Relaxed crystal structures

Sc3ReC4 (Immm), no spin, relaxed in r2SCAN:
{"group": "Immm", "cell": {"a": 3.335, "b": 4.483, "c": 12.438}, "sites": [["Sc", "2a", 0, 0, 0], ["Sc", "4j", 0.5, 0, 0.3082], ["Re", "2c", 0.5, 0.5, 0], ["C", "8l", 0, 0.339, 0.3722]]}

Sc3MoC4 (Immm), relaxed in r2SCAN:
{"group": "Immm", "cell": {"a": 3.396, "b": 4.546, "c": 12.368}, "sites": [["Sc", "2a", 0, 0, 0], ["Sc", "4j", 0.5, 0, 0.3086], ["Mo", "2c", 0.5, 0.5, 0], ["C", "8l", 0, 0.3409, 0.3725]]}

Sc3WC4 (Immm), relaxed in r2SCAN:
{"group": "Immm", "cell": {"a": 3.424, "b": 4.549, "c": 12.237}, "sites": [["Sc", "2a", 0, 0, 0], ["Sc", "4j", 0.5, 0, 0.3072], ["W", "2c", 0.5, 0.5, 0], ["C", "8l", 0, 0.3371, 0.3741]]}

CaSc2NiC4 (Immm), relaxed in r2SCAN:
{"group": "Immm", "cell": {"a": 3.499, "b": 4.416, "c": 12.464}, "sites": [["Ca", "2a", 0, 0, 0], ["Sc", "4j", 0.5, 0, 0.3128], ["Ni", "2c", 0.5, 0.5, 0], ["C", "8l", 0, 0.3424, 0.3656]]}

Sc3RuC4 (Immm), relaxed in r2SCANh:
{"group": "Immm", "cell": {"a": 3.31, "b": 4.481, "c": 12.343}, "sites": [["Sc", "2a", 0, 0, 0], ["Sc", "4j", 0.5, 0, 0.3101], ["Ru", "2c", 0.5, 0.5, 0], ["C", "8l", 0, 0.3413, 0.3706]]}
